Relaxed structures from a DFT study of atomic F adsorbed on GaN(0001), with NH2 on three in four of the top Ga atoms and NH3 on the rest

They can include metastable forms and reference structures, such as a clean host or a free molecule. Learned potentials proposed many of the starting structures, and made any amorphous part.

A slab (FGa48H36N60, net moment 1 μB), relaxed in r2SCAN+rVV10 with the first 57 atoms held:
145
Lattice="11.0056 0 0 -5.5028 9.5311 0 0 0 29" pbc="T T F"
H 1.828 0.011 5
H -0.904 1.588 5
H 1.828 3.165 5
H 7.331 3.188 5
H 4.598 4.766 5
H 7.33 6.342 5
H 1.827 6.365 5
H -0.904 7.942 5
H 1.828 9.52 5
N 7.339 0.003 6.02
N 4.586 1.588 5.954
N 10.085 1.588 6.02
N 1.836 3.18 6.02
N 7.339 3.174 6.02
N -0.917 4.766 5.954
N 4.582 4.766 6.02
N -3.667 6.357 6.02
N 1.836 6.351 6.02
N -0.921 7.942 6.02
N 4.586 7.943 5.954
N -3.667 9.528 6.02
Ga 3.708 0.068 6.603
Ga 0.917 1.588 6.64
Ga 6.341 1.589 6.604
Ga 3.708 3.109 6.603
Ga -1.795 3.245 6.604
Ga 0.839 4.766 6.603
Ga 6.42 4.766 6.64
Ga -1.795 6.286 6.603
Ga 3.708 6.422 6.603
Ga 0.917 7.943 6.64
Ga 6.342 7.943 6.603
Ga 3.708 9.463 6.604
N 3.668 0 8.56
N 9.171 0 8.56
N 0.917 1.589 8.56
N 6.42 1.589 8.56
N -1.834 3.177 8.56
N 3.668 3.177 8.56
N 0.917 4.766 8.56
N 6.42 4.766 8.56
N -1.834 6.354 8.56
N 3.668 6.354 8.56
N -4.586 7.943 8.56
N 0.917 7.943 8.56
Ga 1.834 0 9.198
Ga 7.337 0 9.198
Ga -0.917 1.589 9.198
Ga 4.586 1.589 9.198
Ga 1.834 3.177 9.198
Ga 7.337 3.177 9.198
Ga -0.917 4.766 9.198
Ga 4.586 4.766 9.198
Ga -3.668 6.354 9.198
Ga 1.834 6.354 9.198
Ga -0.917 7.943 9.198
Ga 4.586 7.943 9.198
N 1.837 0.003 11.145
N -0.914 1.589 11.135
N 4.588 1.587 11.146
N 1.836 3.174 11.137
N 7.335 3.183 11.138
N -0.916 4.769 11.146
N 4.592 4.763 11.138
N 1.829 6.359 11.138
N 7.336 6.351 11.141
N -0.915 7.943 11.145
N 4.583 7.943 11.143
N 1.829 9.529 11.14
Ga 9.165 0.005 11.779
Ga 0.915 1.593 11.788
Ga 6.426 1.593 11.791
Ga 3.67 3.179 11.787
Ga 9.169 3.175 11.779
Ga 0.924 4.765 11.784
Ga 6.422 4.766 11.806
Ga 3.664 6.346 11.777
Ga -1.837 6.359 11.793
Ga -4.585 7.94 11.775
Ga 0.916 7.944 11.808
Ga -1.828 9.53 11.793
N 9.165 0.009 13.72
N 0.913 1.592 13.728
N 6.43 1.597 13.732
N 3.67 3.178 13.727
N 9.174 3.171 13.717
N 0.931 4.755 13.726
N 6.423 4.771 13.745
N 3.66 6.344 13.713
N -1.843 6.355 13.741
N 0.915 7.943 13.747
N 6.411 7.941 13.725
N -1.831 9.528 13.752
Ga 1.83 0.001 14.334
Ga 4.591 1.595 14.332
Ga -0.909 4.76 14.293
Ga 4.565 7.939 14.285
Ga 7.333 -0.001 14.396
Ga -0.917 1.588 14.388
Ga 1.841 3.165 14.396
Ga 7.346 3.191 14.403
Ga 4.587 4.765 14.397
Ga 1.834 6.352 14.398
Ga 7.325 6.356 14.408
Ga -0.911 7.929 14.426
N 1.715 0.005 16.266
N 7.259 0.086 16.306
N 10.115 1.489 16.304
N 4.78 1.691 16.306
N 1.788 3.145 16.313
N 7.505 3.331 16.309
N -0.88 4.748 16.284
N 4.638 4.677 16.304
N 1.911 6.411 16.308
N 7.114 6.488 16.302
N -0.84 7.774 16.319
N 4.446 7.897 16.277
H 5.69 1.238 16.519
H 4.81 2.699 16.548
H 3.559 7.402 16.52
H 0.741 0.155 16.551
H -0.043 4.241 16.602
H -1.745 4.269 16.593
H 5.416 5.274 16.592
H -0.843 5.726 16.608
H 1.024 6.808 16.625
H 5.249 7.373 16.643
H 4.433 8.856 16.64
H 8.126 0.46 16.679
H -0.107 2.033 16.655
H 9.316 1.987 16.687
H 1.782 2.194 16.68
H 7.423 2.417 16.746
H 2.649 3.527 16.697
H 6.703 3.834 16.677
H 3.83 5.126 16.724
H 1.9 5.472 16.698
H -3.631 7.408 16.652
H 1.705 8.686 16.709
H -1.754 7.824 16.752
H -0.325 8.533 16.756
H 4.091 1.234 16.915
H 7.638 5.814 16.85
H 2.548 0.112 17.368
F 3.208 0.309 18.164

A slab (FGa48H36N60, net moment 1 μB), relaxed in r2SCAN+rVV10 with the first 57 atoms held:
145
Lattice="11.0056 0 0 -5.5028 9.5311 0 0 0 29" pbc="T T F"
H 1.828 0.011 5
H -0.904 1.588 5
H 1.828 3.165 5
H 7.331 3.188 5
H 4.598 4.766 5
H 7.33 6.342 5
H 1.827 6.365 5
H -0.904 7.942 5
H 1.828 9.52 5
N 7.339 0.003 6.02
N 4.586 1.588 5.954
N 10.085 1.588 6.02
N 1.836 3.18 6.02
N 7.339 3.174 6.02
N -0.917 4.766 5.954
N 4.582 4.766 6.02
N -3.667 6.357 6.02
N 1.836 6.351 6.02
N -0.921 7.942 6.02
N 4.586 7.943 5.954
N -3.667 9.528 6.02
Ga 3.708 0.068 6.603
Ga 0.917 1.588 6.64
Ga 6.341 1.589 6.604
Ga 3.708 3.109 6.603
Ga -1.795 3.245 6.604
Ga 0.839 4.766 6.603
Ga 6.42 4.766 6.64
Ga -1.795 6.286 6.603
Ga 3.708 6.422 6.603
Ga 0.917 7.943 6.64
Ga 6.342 7.943 6.603
Ga 3.708 9.463 6.604
N 3.668 0 8.56
N 9.171 0 8.56
N 0.917 1.589 8.56
N 6.42 1.589 8.56
N -1.834 3.177 8.56
N 3.668 3.177 8.56
N 0.917 4.766 8.56
N 6.42 4.766 8.56
N -1.834 6.354 8.56
N 3.668 6.354 8.56
N -4.586 7.943 8.56
N 0.917 7.943 8.56
Ga 1.834 0 9.198
Ga 7.337 0 9.198
Ga -0.917 1.589 9.198
Ga 4.586 1.589 9.198
Ga 1.834 3.177 9.198
Ga 7.337 3.177 9.198
Ga -0.917 4.766 9.198
Ga 4.586 4.766 9.198
Ga -3.668 6.354 9.198
Ga 1.834 6.354 9.198
Ga -0.917 7.943 9.198
Ga 4.586 7.943 9.198
N 1.834 0.004 11.141
N 4.59 1.585 11.141
N 10.086 1.589 11.134
N 1.832 3.175 11.139
N 7.337 3.186 11.137
N -0.919 4.768 11.148
N 4.593 4.77 11.136
N -3.67 6.358 11.146
N 1.829 6.355 11.142
N -0.915 7.938 11.144
N 4.587 7.943 11.148
N 1.83 9.523 11.137
Ga 9.165 0.005 11.783
Ga 0.908 1.588 11.783
Ga 6.433 1.59 11.774
Ga 3.675 3.182 11.765
Ga 9.17 3.175 11.79
Ga 0.915 4.766 11.788
Ga 6.422 4.771 11.804
Ga -1.838 6.355 11.802
Ga 3.663 6.351 11.784
Ga -4.583 7.949 11.794
Ga 0.915 7.94 11.809
Ga -1.832 9.525 11.783
N 9.161 0.009 13.721
N 0.904 1.589 13.717
N 6.442 1.592 13.71
N 3.681 3.18 13.704
N 9.17 3.169 13.727
N 0.92 4.751 13.742
N 6.421 4.777 13.742
N 3.658 6.349 13.724
N -1.827 9.529 13.733
N -1.842 6.349 13.752
N 0.913 7.934 13.75
N -4.584 7.968 13.751
Ga 4.608 1.593 14.276
Ga 1.847 3.154 14.321
Ga -0.916 4.748 14.348
Ga 4.568 7.947 14.298
Ga 1.846 0.034 14.382
Ga 10.089 1.586 14.409
Ga 7.339 3.188 14.39
Ga 4.588 4.769 14.392
Ga 1.832 6.346 14.417
Ga 7.322 6.365 14.41
Ga -0.916 7.932 14.409
Ga 1.829 9.526 14.393
N 2.046 3.069 16.237
N 7.179 0.039 16.305
N 1.948 0.35 16.264
N 10.069 1.434 16.308
N 4.767 1.649 16.265
N 7.409 3.335 16.293
N 4.612 4.667 16.304
N -1.061 4.769 16.313
N 1.864 6.401 16.325
N 7.076 6.506 16.302
N -0.887 7.802 16.309
N 4.456 7.964 16.286
H 5.612 1.091 16.519
H 4.877 2.636 16.545
H -1.998 4.36 16.512
H 2.993 3.211 16.579
H 6.579 3.806 16.638
H 5.377 5.278 16.6
H -1.02 5.749 16.606
H 0.951 6.754 16.619
H -3.715 7.44 16.636
H 3.57 7.508 16.565
H 4.489 8.953 16.591
H 8.015 0.439 16.722
H 3.92 1.276 16.689
H 9.245 1.91 16.663
H 3.792 5.11 16.706
H 1.901 5.476 16.749
H 5.247 7.429 16.657
H -1.794 7.664 16.735
H 1.668 8.617 16.66
H 1.089 0.511 16.776
H -0.211 1.965 16.792
H 7.4 2.439 16.768
H -0.41 8.543 16.808
H -2.918 9.344 16.838
H -0.4 4.229 16.94
H 7.574 5.847 16.889
H 1.313 3.159 17.07
F 0.384 3.412 17.994

A slab (FGa48H36N60, net moment 1 μB), relaxed in r2SCAN+rVV10 with the first 57 atoms held:
145
Lattice="11.0056 0 0 -5.5028 9.5311 0 0 0 29" pbc="T T F"
H 1.828 0.011 5
H -0.904 1.588 5
H 1.828 3.165 5
H 7.331 3.188 5
H 4.598 4.766 5
H 7.33 6.342 5
H 1.827 6.365 5
H -0.904 7.942 5
H 1.828 9.52 5
N 7.339 0.003 6.02
N 4.586 1.588 5.954
N 10.085 1.588 6.02
N 1.836 3.18 6.02
N 7.339 3.174 6.02
N -0.917 4.766 5.954
N 4.582 4.766 6.02
N -3.667 6.357 6.02
N 1.836 6.351 6.02
N -0.921 7.942 6.02
N 4.586 7.943 5.954
N -3.667 9.528 6.02
Ga 3.708 0.068 6.603
Ga 0.917 1.588 6.64
Ga 6.341 1.589 6.604
Ga 3.708 3.109 6.603
Ga -1.795 3.245 6.604
Ga 0.839 4.766 6.603
Ga 6.42 4.766 6.64
Ga -1.795 6.286 6.603
Ga 3.708 6.422 6.603
Ga 0.917 7.943 6.64
Ga 6.342 7.943 6.603
Ga 3.708 9.463 6.604
N 3.668 0 8.56
N 9.171 0 8.56
N 0.917 1.589 8.56
N 6.42 1.589 8.56
N -1.834 3.177 8.56
N 3.668 3.177 8.56
N 0.917 4.766 8.56
N 6.42 4.766 8.56
N -1.834 6.354 8.56
N 3.668 6.354 8.56
N -4.586 7.943 8.56
N 0.917 7.943 8.56
Ga 1.834 0 9.198
Ga 7.337 0 9.198
Ga -0.917 1.589 9.198
Ga 4.586 1.589 9.198
Ga 1.834 3.177 9.198
Ga 7.337 3.177 9.198
Ga -0.917 4.766 9.198
Ga 4.586 4.766 9.198
Ga -3.668 6.354 9.198
Ga 1.834 6.354 9.198
Ga -0.917 7.943 9.198
Ga 4.586 7.943 9.198
N 1.835 0.003 11.143
N -0.912 1.584 11.138
N 4.586 1.59 11.146
N 1.831 3.172 11.137
N 7.334 3.183 11.138
N -0.922 4.765 11.143
N 4.591 4.765 11.141
N 1.836 6.358 11.14
N 7.331 6.354 11.145
N -0.917 7.941 11.139
N 4.59 7.943 11.149
N 1.833 9.53 11.135
Ga 9.168 0.001 11.787
Ga 0.918 1.588 11.806
Ga 6.427 1.591 11.783
Ga 3.663 3.182 11.787
Ga 9.169 3.166 11.779
Ga 0.918 4.763 11.768
Ga 6.42 4.766 11.809
Ga -1.842 6.356 11.785
Ga 3.674 6.35 11.784
Ga -4.58 7.948 11.8
Ga 0.914 7.948 11.785
Ga -1.834 9.529 11.787
N 0.919 1.59 13.743
N 6.435 1.587 13.724
N 3.656 3.183 13.727
N 9.171 3.159 13.716
N 0.913 4.764 13.71
N 6.42 4.766 13.749
N 3.67 6.346 13.736
N -1.844 6.353 13.733
N 0.91 7.947 13.721
N -1.823 9.527 13.735
N 3.658 9.529 13.729
N -4.581 7.958 13.753
Ga 4.596 1.599 14.292
Ga -0.926 4.755 14.286
Ga 1.832 6.352 14.323
Ga 4.574 7.942 14.326
Ga 1.851 0.023 14.411
Ga 10.092 1.577 14.397
Ga 1.823 3.181 14.405
Ga 7.343 3.179 14.398
Ga 4.586 4.753 14.423
Ga 7.324 6.357 14.404
Ga -0.915 7.933 14.385
Ga 1.828 9.521 14.398
N 1.7 6.362 16.245
N 2.049 0.229 16.3
N 10.155 1.415 16.303
N 4.654 1.694 16.276
N 7.469 3.239 16.309
N 1.617 3.286 16.296
N -0.955 4.619 16.273
N 4.683 4.612 16.313
N 7.171 6.382 16.305
N -0.853 7.732 16.289
N 4.679 8.019 16.306
N 1.713 9.527 16.311
H 4.707 2.706 16.529
H -1.832 4.117 16.529
H -0.113 4.071 16.541
H 0.729 6.64 16.477
H 4.73 9.03 16.545
H 5.486 1.187 16.608
H 3.785 1.28 16.631
H -0.056 1.966 16.625
H 5.384 5.281 16.633
H 5.546 7.533 16.56
H 8.101 0.25 16.74
H 9.358 1.862 16.744
H 7.422 2.293 16.682
H 1.995 2.458 16.748
H 6.625 3.679 16.669
H 2.077 4.089 16.712
H -0.927 5.535 16.715
H -1.742 7.429 16.664
H 1.51 8.606 16.69
H -2.874 9.046 16.723
H 1.185 0.28 16.828
H 3.847 4.887 16.817
H 7.539 5.582 16.806
H -3.53 7.221 16.78
H -0.549 8.537 16.825
H 3.956 7.577 16.889
H 2.465 6.432 17.311
F 3.146 6.616 18.148

A slab (FGa48H36N60, net moment 1 μB), relaxed in r2SCAN+rVV10 with the first 57 atoms held:
145
Lattice="11.0056 0 0 -5.5028 9.5311 0 0 0 29" pbc="T T F"
H 1.828 0.011 5
H -0.904 1.588 5
H 1.828 3.165 5
H 7.331 3.188 5
H 4.598 4.766 5
H 7.33 6.342 5
H 1.827 6.365 5
H -0.904 7.942 5
H 1.828 9.52 5
N 7.339 0.003 6.02
N 4.586 1.588 5.954
N 10.085 1.588 6.02
N 1.836 3.18 6.02
N 7.339 3.174 6.02
N -0.917 4.766 5.954
N 4.582 4.766 6.02
N -3.667 6.357 6.02
N 1.836 6.351 6.02
N -0.921 7.942 6.02
N 4.586 7.943 5.954
N -3.667 9.528 6.02
Ga 3.708 0.068 6.603
Ga 0.917 1.588 6.64
Ga 6.341 1.589 6.604
Ga 3.708 3.109 6.603
Ga -1.795 3.245 6.604
Ga 0.839 4.766 6.603
Ga 6.42 4.766 6.64
Ga -1.795 6.286 6.603
Ga 3.708 6.422 6.603
Ga 0.917 7.943 6.64
Ga 6.342 7.943 6.603
Ga 3.708 9.463 6.604
N 3.668 0 8.56
N 9.171 0 8.56
N 0.917 1.589 8.56
N 6.42 1.589 8.56
N -1.834 3.177 8.56
N 3.668 3.177 8.56
N 0.917 4.766 8.56
N 6.42 4.766 8.56
N -1.834 6.354 8.56
N 3.668 6.354 8.56
N -4.586 7.943 8.56
N 0.917 7.943 8.56
Ga 1.834 0 9.198
Ga 7.337 0 9.198
Ga -0.917 1.589 9.198
Ga 4.586 1.589 9.198
Ga 1.834 3.177 9.198
Ga 7.337 3.177 9.198
Ga -0.917 4.766 9.198
Ga 4.586 4.766 9.198
Ga -3.668 6.354 9.198
Ga 1.834 6.354 9.198
Ga -0.917 7.943 9.198
Ga 4.586 7.943 9.198
N 1.837 0.005 11.144
N -0.91 1.588 11.137
N 4.584 1.585 11.149
N 1.832 3.173 11.141
N 7.337 3.178 11.135
N -0.916 4.764 11.146
N 4.589 4.762 11.14
N -3.669 6.355 11.139
N 1.832 6.359 11.137
N -0.914 7.941 11.143
N 4.588 7.947 11.143
N 1.827 9.529 11.138
Ga 9.164 0.008 11.778
Ga 0.918 1.589 11.81
Ga 6.423 1.591 11.787
Ga 3.663 3.174 11.785
Ga 9.17 3.17 11.783
Ga 0.925 4.767 11.787
Ga 6.426 4.765 11.785
Ga -1.836 6.355 11.786
Ga 3.666 6.355 11.768
Ga -4.58 7.948 11.784
Ga 0.916 7.943 11.805
Ga -1.832 9.524 11.8
N 9.157 0.01 13.715
N 0.918 1.588 13.749
N 6.424 1.599 13.729
N 3.662 3.179 13.737
N 9.163 3.165 13.723
N 0.929 4.773 13.727
N 6.428 4.77 13.721
N -1.843 6.346 13.734
N 3.67 6.359 13.71
N 0.918 7.94 13.742
N -4.58 7.952 13.732
N -1.823 9.519 13.753
Ga 4.592 1.598 14.328
Ga -0.912 4.752 14.292
Ga 4.586 4.768 14.323
Ga 4.582 7.957 14.285
Ga 1.844 0.009 14.404
Ga 7.326 0.002 14.396
Ga 10.088 1.583 14.397
Ga 1.824 3.183 14.424
Ga 7.332 3.188 14.398
Ga 1.844 6.362 14.405
Ga 7.328 6.358 14.384
Ga -0.904 7.917 14.411
N 4.662 4.877 16.246
N 7.156 0.024 16.302
N 1.94 0.13 16.304
N 10.079 1.443 16.308
N 4.608 1.462 16.306
N 1.654 3.171 16.314
N 7.395 3.284 16.311
N -0.861 4.654 16.276
N 7.123 6.403 16.288
N 2.04 6.488 16.295
N -0.825 7.64 16.299
N 4.483 8.052 16.272
H 5.457 0.91 16.542
H -0.012 4.104 16.53
H 5.386 5.581 16.476
H 3.588 7.598 16.543
H 4.487 9.063 16.526
H 3.753 0.953 16.558
H 1.887 2.231 16.636
H -1.716 4.187 16.608
H -0.786 5.616 16.629
H 1.735 8.591 16.621
H 7.94 0.493 16.746
H -0.123 1.958 16.666
H 9.283 1.953 16.684
H 7.173 2.39 16.74
H 6.699 3.918 16.691
H 2.516 5.693 16.709
H -3.696 7.324 16.663
H -1.734 7.5 16.723
H 5.264 7.57 16.713
H 1.062 0.219 16.804
H 2.308 3.763 16.815
H 7.667 5.736 16.823
H 1.135 6.566 16.752
H -0.344 8.36 16.827
H -2.993 8.979 16.785
H 4.586 2.306 16.896
H 4.355 4.173 17.304
F 4.183 3.481 18.141

A slab (FGa48H36N60, net moment 1 μB), relaxed in r2SCAN+rVV10 with the first 57 atoms held:
145
Lattice="11.0056 0 0 -5.5028 9.5311 0 0 0 29" pbc="T T F"
H 1.828 0.011 5
H -0.904 1.588 5
H 1.828 3.165 5
H 7.331 3.188 5
H 4.598 4.766 5
H 7.33 6.342 5
H 1.827 6.365 5
H -0.904 7.942 5
H 1.828 9.52 5
N 7.339 0.003 6.02
N 4.586 1.588 5.954
N 10.085 1.588 6.02
N 1.836 3.18 6.02
N 7.339 3.174 6.02
N -0.917 4.766 5.954
N 4.582 4.766 6.02
N -3.667 6.357 6.02
N 1.836 6.351 6.02
N -0.921 7.942 6.02
N 4.586 7.943 5.954
N -3.667 9.528 6.02
Ga 3.708 0.068 6.603
Ga 0.917 1.588 6.64
Ga 6.341 1.589 6.604
Ga 3.708 3.109 6.603
Ga -1.795 3.245 6.604
Ga 0.839 4.766 6.603
Ga 6.42 4.766 6.64
Ga -1.795 6.286 6.603
Ga 3.708 6.422 6.603
Ga 0.917 7.943 6.64
Ga 6.342 7.943 6.603
Ga 3.708 9.463 6.604
N 3.668 0 8.56
N 9.171 0 8.56
N 0.917 1.589 8.56
N 6.42 1.589 8.56
N -1.834 3.177 8.56
N 3.668 3.177 8.56
N 0.917 4.766 8.56
N 6.42 4.766 8.56
N -1.834 6.354 8.56
N 3.668 6.354 8.56
N -4.586 7.943 8.56
N 0.917 7.943 8.56
Ga 1.834 0 9.198
Ga 7.337 0 9.198
Ga -0.917 1.589 9.198
Ga 4.586 1.589 9.198
Ga 1.834 3.177 9.198
Ga 7.337 3.177 9.198
Ga -0.917 4.766 9.198
Ga 4.586 4.766 9.198
Ga -3.668 6.354 9.198
Ga 1.834 6.354 9.198
Ga -0.917 7.943 9.198
Ga 4.586 7.943 9.198
N 1.832 0.003 11.143
N -0.914 1.587 11.143
N 4.582 1.585 11.142
N 1.828 3.173 11.137
N 7.34 3.182 11.142
N -0.917 4.765 11.147
N 4.591 4.767 11.133
N -3.668 6.356 11.142
N 1.832 6.36 11.136
N -0.914 7.937 11.143
N 4.588 7.947 11.147
N 1.831 9.527 11.137
Ga 9.165 0.005 11.792
Ga 0.916 1.587 11.808
Ga 6.422 1.587 11.767
Ga -1.827 3.172 11.789
Ga 3.663 3.183 11.77
Ga 0.923 4.769 11.785
Ga 6.419 4.772 11.789
Ga -1.836 6.353 11.797
Ga 3.667 6.352 11.776
Ga -4.58 7.946 11.794
Ga 0.917 7.943 11.805
Ga -1.837 9.52 11.787
N 9.153 0.005 13.736
N 0.915 1.587 13.747
N 6.416 1.59 13.709
N 3.665 3.187 13.704
N 9.175 3.165 13.746
N 0.927 4.772 13.722
N 6.418 4.773 13.727
N -1.839 6.343 13.746
N 3.67 6.349 13.712
N -4.579 7.947 13.747
N 0.917 7.945 13.742
N -1.831 9.516 13.733
Ga 4.574 1.594 14.277
Ga 7.333 3.177 14.317
Ga -0.907 4.756 14.331
Ga 4.579 7.942 14.296
Ga 1.843 0.01 14.409
Ga 7.315 0.002 14.407
Ga 10.094 1.57 14.427
Ga 1.837 3.179 14.384
Ga 4.581 4.766 14.386
Ga 1.844 6.362 14.395
Ga 7.331 6.352 14.41
Ga -0.911 7.926 14.409
N 7.066 0.136 16.296
N 1.979 0.158 16.307
N 10.177 1.403 16.323
N 4.53 1.635 16.264
N 1.776 3.233 16.293
N 7.216 3.204 16.25
N 4.648 4.664 16.296
N -0.674 4.765 16.299
N 7.149 6.341 16.31
N 1.969 6.522 16.299
N -0.832 7.737 16.301
N 4.495 7.955 16.281
H 6.259 3.433 16.544
H 0.225 4.261 16.476
H 3.592 7.499 16.538
H 5.353 1.106 16.597
H 3.647 1.191 16.558
H 1.831 2.27 16.625
H 4.542 2.617 16.577
H 5.449 5.243 16.567
H -0.564 5.752 16.566
H 1.092 6.95 16.599
H 4.54 8.942 16.589
H 7.569 0.922 16.695
H -0.114 2.019 16.7
H 2.612 3.667 16.671
H 3.86 5.139 16.726
H -3.662 7.237 16.738
H 5.27 7.412 16.665
H -2.951 8.982 16.748
H 1.088 0.208 16.789
H 9.337 1.709 16.804
H 1.96 5.616 16.758
H 7.67 5.644 16.835
H -1.706 7.503 16.753
H -0.4 8.515 16.788
H 1.882 8.848 16.803
H -1.368 4.335 16.93
H 7.989 3.34 17.285
F 8.666 3.591 18.123

A slab (FGa48H36N60, net moment 1 μB), relaxed in r2SCAN+rVV10 with the first 57 atoms held:
145
Lattice="11.0056 0 0 -5.5028 9.5311 0 0 0 29" pbc="T T F"
H 1.828 0.011 5
H -0.904 1.588 5
H 1.828 3.165 5
H 7.331 3.188 5
H 4.598 4.766 5
H 7.33 6.342 5
H 1.827 6.365 5
H -0.904 7.942 5
H 1.828 9.52 5
N 7.339 0.003 6.02
N 4.586 1.588 5.954
N 10.085 1.588 6.02
N 1.836 3.18 6.02
N 7.339 3.174 6.02
N -0.917 4.766 5.954
N 4.582 4.766 6.02
N -3.667 6.357 6.02
N 1.836 6.351 6.02
N -0.921 7.942 6.02
N 4.586 7.943 5.954
N -3.667 9.528 6.02
Ga 3.708 0.068 6.603
Ga 0.917 1.588 6.64
Ga 6.341 1.589 6.604
Ga 3.708 3.109 6.603
Ga -1.795 3.245 6.604
Ga 0.839 4.766 6.603
Ga 6.42 4.766 6.64
Ga -1.795 6.286 6.603
Ga 3.708 6.422 6.603
Ga 0.917 7.943 6.64
Ga 6.342 7.943 6.603
Ga 3.708 9.463 6.604
N 3.668 0 8.56
N 9.171 0 8.56
N 0.917 1.589 8.56
N 6.42 1.589 8.56
N -1.834 3.177 8.56
N 3.668 3.177 8.56
N 0.917 4.766 8.56
N 6.42 4.766 8.56
N -1.834 6.354 8.56
N 3.668 6.354 8.56
N -4.586 7.943 8.56
N 0.917 7.943 8.56
Ga 1.834 0 9.198
Ga 7.337 0 9.198
Ga -0.917 1.589 9.198
Ga 4.586 1.589 9.198
Ga 1.834 3.177 9.198
Ga 7.337 3.177 9.198
Ga -0.917 4.766 9.198
Ga 4.586 4.766 9.198
Ga -3.668 6.354 9.198
Ga 1.834 6.354 9.198
Ga -0.917 7.943 9.198
Ga 4.586 7.943 9.198
N 1.832 0.003 11.141
N -0.912 1.588 11.138
N 4.587 1.592 11.143
N 1.829 3.173 11.138
N 7.337 3.183 11.14
N -0.92 4.765 11.147
N 4.592 4.769 11.138
N 1.831 6.355 11.137
N 7.336 6.352 11.145
N -0.916 7.94 11.145
N 4.588 7.941 11.146
N 1.833 9.529 11.135
Ga 3.666 0.002 11.774
Ga 9.17 0.004 11.779
Ga 0.916 1.588 11.806
Ga 6.427 1.592 11.779
Ga 3.664 3.186 11.777
Ga 9.171 3.17 11.791
Ga 0.917 4.764 11.787
Ga 6.421 4.767 11.808
Ga 3.664 6.349 11.784
Ga -1.839 6.351 11.792
Ga -4.58 7.944 11.793
Ga 0.922 7.943 11.788
N 3.67 0.01 13.724
N 9.165 0.003 13.717
N 0.919 1.585 13.745
N 6.43 1.59 13.72
N 3.663 3.191 13.713
N 9.173 3.166 13.733
N 0.916 4.765 13.728
N 6.42 4.769 13.747
N 3.652 6.349 13.727
N 0.922 7.946 13.727
N -4.581 7.95 13.741
N -1.839 6.355 13.751
Ga 4.592 1.61 14.285
Ga -0.915 4.76 14.333
Ga -0.915 7.948 14.331
Ga 4.576 7.939 14.292
Ga 1.841 0.011 14.408
Ga 7.337 0.002 14.388
Ga -0.91 1.575 14.403
Ga 1.832 3.177 14.398
Ga 7.338 3.182 14.396
Ga 4.584 4.769 14.398
Ga 1.819 6.356 14.397
Ga 7.322 6.357 14.426
N 7.237 0.026 16.304
N 2.058 0.129 16.302
N 10.136 1.37 16.31
N 4.613 1.732 16.278
N 1.731 3.177 16.305
N 7.445 3.202 16.306
N -0.93 4.553 16.308
N 4.595 4.674 16.309
N 1.828 6.409 16.314
N 7.152 6.371 16.32
N 4.555 7.921 16.284
N -0.85 8.048 16.264
H 4.627 2.746 16.522
H -1.775 3.992 16.522
H -0.226 8.813 16.547
H 3.757 1.296 16.64
H 5.45 1.264 16.641
H 1.858 2.205 16.594
H -0.072 4.025 16.553
H 5.382 5.242 16.627
H 3.699 7.448 16.603
H 5.385 7.401 16.605
H 4.571 8.909 16.594
H 8.067 0.471 16.688
H -0.035 1.819 16.677
H 9.383 1.896 16.744
H 7.337 2.263 16.678
H 2.525 3.651 16.725
H 6.662 3.709 16.707
H 3.787 5.153 16.698
H 1.727 5.471 16.695
H 1.009 6.89 16.684
H 1.819 8.606 16.654
H -2.789 8.967 16.656
H 1.208 0.021 16.845
H 7.541 5.538 16.753
H -3.342 7.127 16.759
H -0.982 5.381 16.915
H -1.175 7.279 17.362
F -1.342 6.606 18.157
